Y2Pd6Sb3 (P-62m)

The starting structure is a guess, made by putting other elements into a known structure and scaling its cell.

How was it computed?
Structure relaxed by r2SCAN in our DFT code. Also run on that structure: the hybrid HSE06 (our DFT code). Relaxed separately: PBEsol (our DFT code) and the machine-learned potential MACE-MPA-0.

Computing times, on virtual CPUs of a shared AMD EPYC server
Method | k-points | One run
r2SCAN (our DFT code) | 5×5×7 | 77 s on 1 CPU
r2SCAN (VASP) | 5×5×7 | not given
PBEsol (our DFT code) | 5×5×7 | 36 s on 1 CPU
r2SCAN-L (VASP) | 5×5×7 | not given
TM (VASP) | 5×5×7 | not given
r2SCAN+SOC (our DFT code) | 5×5×7 | 1.7 min on 2 CPUs
HSE06 (our DFT code) | 5×5×7 | 82 s on 8 CPUs
MACE-MPA-0 | n/a | under 1 s on 1 CPU
One run is the wall time to compute the 11-atom cell from scratch, at fixed geometry with those k-points, plus any analysis of its bands, orbitals and charges, which differs between methods.

HSE06 tends to make a metal's bands too wide and its moments too large, so a GGA is often nearer to measurement. The density of states is a broadened average over interpolated bands, and can be 20% or more from the value at the Fermi level itself.

Where are the atoms?
The crystal is hexagonal (P-62m). Its primitive cell in fractional coordinates:
a, b, c = 7.663, 7.663, 4.448 Å; α, β, γ = 90°, 90°, 120°
Y 0.6667 0.3333 0
Y 0.3333 0.6667 0
Pd 0 0.794 0
Pd 0.794 0 0
Pd 0.206 0.206 0
Pd 0 0.2893 0.5
Pd 0.2893 0 0.5
Pd 0.7107 0.7107 0.5
Sb 0 0.6215 0.5
Sb 0.6215 0 0.5
Sb 0.3785 0.3785 0.5

What does the calculation predict?
Property | Method and value
Formation energy (eV/atom) | r2SCAN gives −0.731, PBEsol gives −0.680, MACE-MPA-0 gives −0.696
Volume per atom (Å³) | r2SCAN gives 20.57, PBEsol gives 19.95, MACE-MPA-0 gives 20.74
Bulk modulus (GPa) | PBEsol gives 111, MACE-MPA-0 gives 77
Density of states within 0.4 eV of E_F (states/eV per atom) | r2SCAN gives 0.41, HSE06 gives 0.35, PBEsol gives 0.43
Shear modulus (GPa) | PBEsol gives 25, MACE-MPA-0 gives 18
Debye temperature from elasticity (K) | PBEsol gives 208, MACE-MPA-0 gives 175
Highest phonon at Γ (cm⁻¹) | PBEsol gives 235, MACE-MPA-0 gives 200

It has no band gap in r2SCAN. It has none in HSE06 either.

What is known of its stability?
At 0 K, PBEsol finds no imaginary vibration at the zone centre.